Relaxed structures from a DFT study of NEt3 adsorbed on Ru(0001), with a quarter layer of O in hcp hollows (2×2)

They can include metastable forms and reference structures, such as a clean host or a free molecule. Learned potentials proposed many of the starting structures, and made any amorphous part.

A slab (C6H15NO4Ru64), relaxed in r2SCAN+rVV10 with the first 32 atoms held:
90
Lattice="10.788 0 0 -5.394 9.3427 0 0 0 28" pbc="T T F"
Ru 0 1.557 5
Ru 2.697 1.557 5
Ru 5.394 1.557 5
Ru 8.091 1.557 5
Ru -1.349 3.893 5
Ru 1.349 3.893 5
Ru 4.045 3.893 5
Ru 6.743 3.893 5
Ru -2.697 6.229 5
Ru 0 6.229 5
Ru 2.697 6.229 5
Ru 5.394 6.229 5
Ru -4.045 8.564 5
Ru -1.349 8.564 5
Ru 1.349 8.564 5
Ru 4.045 8.564 5
Ru 1.349 0.779 7.126
Ru 4.045 0.779 7.126
Ru 6.743 0.779 7.126
Ru 9.44 0.779 7.126
Ru 0 3.114 7.126
Ru 2.697 3.114 7.126
Ru 5.394 3.114 7.126
Ru 8.091 3.114 7.126
Ru -1.349 5.45 7.126
Ru 1.349 5.45 7.126
Ru 4.045 5.45 7.126
Ru 6.743 5.45 7.126
Ru -2.697 7.786 7.126
Ru 0 7.786 7.126
Ru 2.697 7.786 7.126
Ru 5.394 7.786 7.126
Ru 0.008 1.554 9.215
Ru 5.4 1.554 9.219
Ru -2.692 6.225 9.217
Ru 2.704 6.223 9.215
Ru 2.702 1.529 9.277
Ru 8.097 1.528 9.268
Ru -1.321 3.904 9.273
Ru 1.322 3.908 9.269
Ru 4.073 3.902 9.273
Ru 6.72 3.906 9.268
Ru 0.004 6.199 9.273
Ru 5.401 6.2 9.265
Ru -4.017 8.575 9.271
Ru -1.374 8.579 9.27
Ru 1.377 8.572 9.267
Ru 4.022 8.578 9.264
Ru 2.69 3.121 11.297
Ru 8.091 3.114 11.265
Ru 4.132 5.416 11.348
Ru 0 7.786 11.265
Ru 5.394 7.785 11.262
Ru 1.428 0.723 11.361
Ru 3.971 0.722 11.362
Ru 6.836 0.721 11.354
Ru 9.363 0.732 11.358
Ru -0.01 3.201 11.358
Ru 5.403 3.201 11.37
Ru -1.266 5.402 11.366
Ru 1.267 5.414 11.357
Ru 6.667 5.41 11.358
Ru -2.698 7.87 11.366
Ru 2.699 7.871 11.36
O 0.001 1.545 12.493
O 5.42 1.521 12.484
O -2.692 6.222 12.505
O 2.704 6.225 12.503
H 2.604 3.193 13.258
H 5.103 3.658 13.65
H 3.467 1.167 14.132
H 2.637 4.648 14.292
C 2.553 3.568 14.384
H 0.423 3.727 14.367
H 4.279 5.785 14.642
H 0.974 2.111 14.772
C 4.921 3.699 14.753
C 1.189 3.169 14.907
H 5.986 5.54 14.961
H 5.754 1.027 15.051
C 3.655 1.577 15.144
N 3.67 3.04 15.066
H 5.734 3.14 15.211
C 4.989 5.155 15.181
C 4.9 0.94 15.723
H 2.791 1.299 15.751
H -0.686 9.219 15.868
H 1.124 3.421 15.968
H 4.802 5.253 16.252
H 5.159 1.371 16.692

A slab (C6H15NO4Ru64), relaxed in r2SCAN+rVV10 with the first 32 atoms held:
90
Lattice="10.788 0 0 -5.394 9.3427 0 0 0 28" pbc="T T F"
Ru 0 1.557 5
Ru 2.697 1.557 5
Ru 5.394 1.557 5
Ru 8.091 1.557 5
Ru -1.349 3.893 5
Ru 1.349 3.893 5
Ru 4.045 3.893 5
Ru 6.743 3.893 5
Ru -2.697 6.229 5
Ru 0 6.229 5
Ru 2.697 6.229 5
Ru 5.394 6.229 5
Ru -4.045 8.564 5
Ru -1.349 8.564 5
Ru 1.349 8.564 5
Ru 4.045 8.564 5
Ru 1.349 0.779 7.126
Ru 4.045 0.779 7.126
Ru 6.743 0.779 7.126
Ru 9.44 0.779 7.126
Ru 0 3.114 7.126
Ru 2.697 3.114 7.126
Ru 5.394 3.114 7.126
Ru 8.091 3.114 7.126
Ru -1.349 5.45 7.126
Ru 1.349 5.45 7.126
Ru 4.045 5.45 7.126
Ru 6.743 5.45 7.126
Ru -2.697 7.786 7.126
Ru 0 7.786 7.126
Ru 2.697 7.786 7.126
Ru 5.394 7.786 7.126
Ru 0.009 1.552 9.222
Ru 5.398 1.552 9.22
Ru -2.691 6.228 9.221
Ru 2.704 6.225 9.216
Ru 2.702 1.527 9.263
Ru 8.096 1.526 9.272
Ru -1.32 3.904 9.272
Ru 1.322 3.91 9.271
Ru 4.075 3.906 9.274
Ru 6.716 3.908 9.269
Ru 0.006 6.197 9.273
Ru 5.397 6.196 9.274
Ru -4.017 8.575 9.263
Ru -1.374 8.58 9.259
Ru 1.38 8.575 9.274
Ru 4.018 8.579 9.271
Ru 1.431 0.732 11.346
Ru 3.974 0.737 11.343
Ru 2.696 3.114 11.274
Ru 8.09 3.115 11.265
Ru -0.002 7.787 11.274
Ru 5.394 7.786 11.275
Ru -2.697 7.87 11.344
Ru 6.832 0.733 11.363
Ru 9.358 0.739 11.361
Ru -0.006 3.205 11.361
Ru 5.399 3.204 11.361
Ru -1.265 5.394 11.361
Ru 1.274 5.407 11.364
Ru 4.127 5.402 11.366
Ru 6.667 5.399 11.361
Ru 2.697 7.871 11.364
O 0.01 1.552 12.496
O 5.399 1.553 12.499
O -2.692 6.224 12.496
O 2.704 6.225 12.507
H 2.823 2.435 13.395
H -0.646 7.986 13.374
H 5.889 8.23 13.378
C 2.719 2.495 14.498
C -0.539 8.031 14.478
C 5.88 8.089 14.479
N -2.707 9.317 14.544
H -2.959 7.261 14.648
H 4.591 0.787 14.661
H 1.031 1.217 14.662
H 2.091 3.356 14.731
H 5.448 7.111 14.691
H 0.521 8.141 14.711
H 3.718 2.676 14.893
H -0.882 7.07 14.86
H 5.22 8.857 14.882
C 2.065 1.221 15.003
C -3.48 8.153 14.992
C -1.315 9.229 14.997
H 2.046 1.242 16.11
H -3.495 8.119 16.099
H -1.282 9.225 16.104

A slab (C6H15NO4Ru64), relaxed in r2SCAN+rVV10 with the first 32 atoms held:
90
Lattice="10.788 0 0 -5.394 9.3427 0 0 0 28" pbc="T T F"
Ru 0 1.557 5
Ru 2.697 1.557 5
Ru 5.394 1.557 5
Ru 8.091 1.557 5
Ru -1.349 3.893 5
Ru 1.349 3.893 5
Ru 4.045 3.893 5
Ru 6.743 3.893 5
Ru -2.697 6.229 5
Ru 0 6.229 5
Ru 2.697 6.229 5
Ru 5.394 6.229 5
Ru -4.045 8.564 5
Ru -1.349 8.564 5
Ru 1.349 8.564 5
Ru 4.045 8.564 5
Ru 1.349 0.779 7.126
Ru 4.045 0.779 7.126
Ru 6.743 0.779 7.126
Ru 9.44 0.779 7.126
Ru 0 3.114 7.126
Ru 2.697 3.114 7.126
Ru 5.394 3.114 7.126
Ru 8.091 3.114 7.126
Ru -1.349 5.45 7.126
Ru 1.349 5.45 7.126
Ru 4.045 5.45 7.126
Ru 6.743 5.45 7.126
Ru -2.697 7.786 7.126
Ru 0 7.786 7.126
Ru 2.697 7.786 7.126
Ru 5.394 7.786 7.126
Ru 0.014 1.549 9.226
Ru 5.397 1.552 9.215
Ru -2.691 6.229 9.215
Ru 2.704 6.224 9.213
Ru 2.696 1.524 9.284
Ru 8.091 1.527 9.265
Ru -1.321 3.906 9.264
Ru 1.323 3.907 9.267
Ru 4.076 3.906 9.274
Ru 6.714 3.908 9.267
Ru 0.005 6.196 9.267
Ru 5.398 6.199 9.277
Ru -4.015 8.583 9.281
Ru -1.373 8.58 9.258
Ru 1.379 8.574 9.267
Ru 4.021 8.575 9.27
Ru 3.995 0.721 11.343
Ru 9.339 0.737 11.341
Ru 2.701 3.12 11.286
Ru 8.091 3.115 11.259
Ru -0.015 3.21 11.345
Ru 0.004 7.783 11.257
Ru 5.4 7.789 11.29
Ru -2.675 7.862 11.34
Ru 1.452 0.724 11.432
Ru 6.824 0.728 11.363
Ru 5.404 3.201 11.358
Ru -1.263 5.4 11.361
Ru 1.271 5.412 11.357
Ru 4.133 5.405 11.36
Ru 6.667 5.397 11.356
Ru 2.689 7.866 11.359
O -0.056 1.566 12.465
O 5.403 1.56 12.51
O -2.7 6.21 12.496
O 2.707 6.218 12.507
H 3.058 2.646 13.201
H 5.259 8.316 13.328
H -1.9 7.753 14.018
H 2.381 4.081 14.092
H -4.174 7.37 14.054
C 2.738 3.057 14.193
H 0.697 2.424 14.347
C 5.771 8.02 14.274
H 3.955 0.835 14.419
N 1.876 0.718 14.453
C 1.666 2.145 14.755
H 3.669 3.065 14.761
H 5.024 7.454 14.835
C 3.189 0.321 15.004
H -0.117 0.607 15.029
C -1.886 8.184 15.019
C -4.64 9.292 15.019
H -0.877 8.056 15.417
H -2.565 7.608 15.65
H 1.619 2.285 15.851
H 3.259 0.709 16.037
H -4.422 9.045 16.071

A slab (C6H15NO4Ru64), relaxed in r2SCAN+rVV10 with the first 32 atoms held:
90
Lattice="10.788 0 0 -5.394 9.3427 0 0 0 28" pbc="T T F"
Ru 0 1.557 5
Ru 2.697 1.557 5
Ru 5.394 1.557 5
Ru 8.091 1.557 5
Ru -1.349 3.893 5
Ru 1.349 3.893 5
Ru 4.045 3.893 5
Ru 6.743 3.893 5
Ru -2.697 6.229 5
Ru 0 6.229 5
Ru 2.697 6.229 5
Ru 5.394 6.229 5
Ru -4.045 8.564 5
Ru -1.349 8.564 5
Ru 1.349 8.564 5
Ru 4.045 8.564 5
Ru 1.349 0.779 7.126
Ru 4.045 0.779 7.126
Ru 6.743 0.779 7.126
Ru 9.44 0.779 7.126
Ru 0 3.114 7.126
Ru 2.697 3.114 7.126
Ru 5.394 3.114 7.126
Ru 8.091 3.114 7.126
Ru -1.349 5.45 7.126
Ru 1.349 5.45 7.126
Ru 4.045 5.45 7.126
Ru 6.743 5.45 7.126
Ru -2.697 7.786 7.126
Ru 0 7.786 7.126
Ru 2.697 7.786 7.126
Ru 5.394 7.786 7.126
Ru 0.018 1.545 9.248
Ru 8.088 1.535 9.243
Ru 5.399 1.551 9.22
Ru -1.333 3.908 9.24
Ru 1.346 3.909 9.242
Ru -2.69 6.228 9.217
Ru 2.698 6.229 9.213
Ru -1.372 8.575 9.248
Ru 4.03 8.561 9.247
Ru 2.699 1.534 9.261
Ru 4.064 3.895 9.29
Ru 6.718 3.906 9.26
Ru 0.015 6.193 9.268
Ru 5.4 6.206 9.283
Ru -4.027 8.574 9.269
Ru 1.388 8.57 9.271
Ru 4.005 0.735 11.321
Ru 9.399 0.828 11.341
Ru -0.068 3.129 11.327
Ru 2.659 3.095 11.281
Ru 8.161 3.075 11.291
Ru -2.679 7.848 11.322
Ru 0.008 7.78 11.258
Ru 5.389 7.823 11.284
Ru 1.426 0.735 11.399
Ru 6.787 0.717 11.359
Ru 5.397 3.2 11.371
Ru -1.274 5.445 11.356
Ru 1.258 5.411 11.354
Ru 4.127 5.399 11.37
Ru 6.672 5.405 11.366
Ru 2.688 7.889 11.356
O 5.386 1.558 12.515
O -2.702 6.24 12.511
O 2.706 6.228 12.487
O -1.364 2.365 12.719
H 1.624 2.855 13.176
H 5.855 7.844 13.279
H 3.643 0.327 13.811
N 1.611 0.821 13.796
H -0.469 0.962 13.946
H -2.827 8.3 13.983
C 1.918 2.266 14.079
H 3.002 2.348 14.184
C 5.456 8.232 14.244
H 4.388 8.021 14.29
C -2.66 9.328 14.313
C 0.324 0.375 14.403
H 5.969 7.617 14.987
H 0.128 2.983 15.071
C 1.206 2.952 15.232
H 1.563 3.983 15.269
H 0.324 0.611 15.473
C 2.952 0.021 15.819
H -1.601 8.711 16.056
H 3.204 1.022 16.172
H 1.412 2.486 16.197
H -3.306 9.005 16.379

A slab (C6H15NO4Ru64), relaxed in rev-vdW-DF2 with the first 32 atoms held:
90
Lattice="10.8452 0 0 -5.4226 9.3922 0 0 0 28.1484" pbc="T T F"
Ru 0 1.565 5.027
Ru 2.711 1.565 5.027
Ru 5.423 1.565 5.027
Ru 8.134 1.565 5.027
Ru -1.356 3.914 5.027
Ru 1.356 3.914 5.027
Ru 4.066 3.914 5.027
Ru 6.779 3.914 5.027
Ru -2.711 6.262 5.027
Ru 0 6.262 5.027
Ru 2.711 6.262 5.027
Ru 5.423 6.262 5.027
Ru -4.066 8.609 5.027
Ru -1.356 8.609 5.027
Ru 1.356 8.609 5.027
Ru 4.066 8.609 5.027
Ru 1.356 0.783 7.164
Ru 4.066 0.783 7.164
Ru 6.779 0.783 7.164
Ru 9.49 0.783 7.164
Ru 0 3.131 7.164
Ru 2.711 3.131 7.164
Ru 5.423 3.131 7.164
Ru 8.134 3.131 7.164
Ru -1.356 5.479 7.164
Ru 1.356 5.479 7.164
Ru 4.066 5.479 7.164
Ru 6.779 5.479 7.164
Ru -2.711 7.827 7.164
Ru 0 7.827 7.164
Ru 2.711 7.827 7.164
Ru 5.423 7.827 7.164
Ru 2.716 1.539 9.324
Ru 8.139 1.538 9.315
Ru 0.007 1.562 9.266
Ru 5.428 1.562 9.269
Ru -1.331 3.924 9.32
Ru 1.331 3.928 9.316
Ru 4.092 3.922 9.32
Ru 6.756 3.926 9.314
Ru 0.003 6.234 9.319
Ru 5.428 6.235 9.313
Ru -2.706 6.258 9.268
Ru 2.717 6.257 9.265
Ru -4.041 8.621 9.318
Ru -1.379 8.623 9.317
Ru 1.382 8.617 9.314
Ru 4.045 8.622 9.311
Ru 8.133 3.131 11.327
Ru -0.001 7.828 11.328
Ru 5.422 7.826 11.324
Ru 1.434 0.727 11.42
Ru 3.995 0.73 11.422
Ru 6.869 0.727 11.416
Ru 9.414 0.738 11.418
Ru 2.703 3.137 11.361
Ru -0.011 3.215 11.416
Ru 5.431 3.215 11.426
Ru -1.275 5.432 11.425
Ru 1.275 5.446 11.415
Ru 4.152 5.445 11.408
Ru 6.704 5.44 11.418
Ru -2.714 7.91 11.425
Ru 2.712 7.91 11.421
O 5.448 1.534 12.554
O 0.002 1.554 12.56
O -2.707 6.255 12.572
O 2.719 6.256 12.571
H 2.576 3.24 13.342
H 5.08 3.71 13.763
H 3.463 1.175 14.192
H 2.635 4.686 14.404
C 2.529 3.598 14.486
H 0.392 3.805 14.46
H 0.91 2.163 14.864
C 4.904 3.704 14.875
H 4.269 5.807 14.88
C 1.151 3.223 15.004
H 5.724 1.004 15.203
C 3.615 1.575 15.224
N 3.641 3.042 15.16
H 5.992 5.536 15.162
H 5.719 3.112 15.307
C 4.988 5.141 15.377
C 4.837 0.921 15.846
H 2.719 1.292 15.796
H -0.794 9.242 15.978
H 1.085 3.475 16.073
H 4.817 5.185 16.463
H 5.065 1.346 16.835

A slab (C6H15NO4Ru64), relaxed in vdW-DF2 with the first 32 atoms held:
90
Lattice="11.1785 0 0 -5.5893 9.6809 0 0 0 29.0136" pbc="T T F"
Ru 0 1.613 5.181
Ru 2.795 1.613 5.181
Ru 5.589 1.613 5.181
Ru 8.384 1.613 5.181
Ru -1.398 4.034 5.181
Ru 1.398 4.034 5.181
Ru 4.191 4.034 5.181
Ru 6.987 4.034 5.181
Ru -2.795 6.455 5.181
Ru 0 6.455 5.181
Ru 2.795 6.455 5.181
Ru 5.589 6.455 5.181
Ru -4.191 8.874 5.181
Ru -1.398 8.874 5.181
Ru 1.398 8.874 5.181
Ru 4.191 8.874 5.181
Ru 1.398 0.807 7.384
Ru 4.191 0.807 7.384
Ru 6.987 0.807 7.384
Ru 9.782 0.807 7.384
Ru 0 3.227 7.384
Ru 2.795 3.227 7.384
Ru 5.589 3.227 7.384
Ru 8.384 3.227 7.384
Ru -1.398 5.647 7.384
Ru 1.398 5.647 7.384
Ru 4.191 5.647 7.384
Ru 6.987 5.647 7.384
Ru -2.795 8.068 7.384
Ru 0 8.068 7.384
Ru 2.795 8.068 7.384
Ru 5.589 8.068 7.384
Ru 0.006 1.61 9.542
Ru 5.595 1.61 9.543
Ru -2.789 6.451 9.544
Ru 2.8 6.45 9.542
Ru 2.798 1.582 9.615
Ru 8.388 1.579 9.607
Ru -1.367 4.047 9.609
Ru 1.369 4.049 9.607
Ru 4.221 4.046 9.61
Ru 6.959 4.05 9.602
Ru 0.004 6.42 9.609
Ru 5.594 6.422 9.605
Ru -4.16 8.889 9.61
Ru -1.427 8.892 9.605
Ru 1.429 8.886 9.607
Ru 4.163 8.89 9.602
Ru 2.792 3.229 11.702
Ru 8.383 3.227 11.667
Ru -0.001 8.068 11.668
Ru 5.588 8.067 11.666
Ru 1.492 0.742 11.778
Ru 4.106 0.747 11.773
Ru 7.087 0.746 11.778
Ru 9.692 0.754 11.777
Ru -0.01 3.327 11.771
Ru 5.598 3.329 11.771
Ru -1.301 5.591 11.781
Ru 1.305 5.605 11.771
Ru 4.294 5.602 11.766
Ru 6.9 5.599 11.775
Ru -2.796 8.166 11.781
Ru 2.795 8.167 11.779
O 0.005 1.603 12.903
O 5.601 1.6 12.901
O -2.789 6.447 12.913
O 2.805 6.443 12.912
H 2.79 3.236 13.857
H 5.398 3.821 14.508
H 2.773 4.722 14.831
C 2.7 3.642 14.945
H 0.541 3.744 14.852
H 4.768 1.352 15.263
H 4.388 5.958 15.402
H 3.035 1.22 15.505
H 1.119 2.197 15.459
C 1.305 3.271 15.473
C 5.082 3.88 15.566
N 3.796 3.171 15.746
C 3.937 1.697 15.89
H 6.065 5.771 15.902
C 5.061 5.351 16.01
H 5.833 3.337 16.143
H 1.199 3.637 16.497
H 4.758 5.434 17.056
H 4.292 0.194 17.416
C 4.159 1.277 17.353
H 5.051 1.75 17.769
H 3.304 1.562 17.97
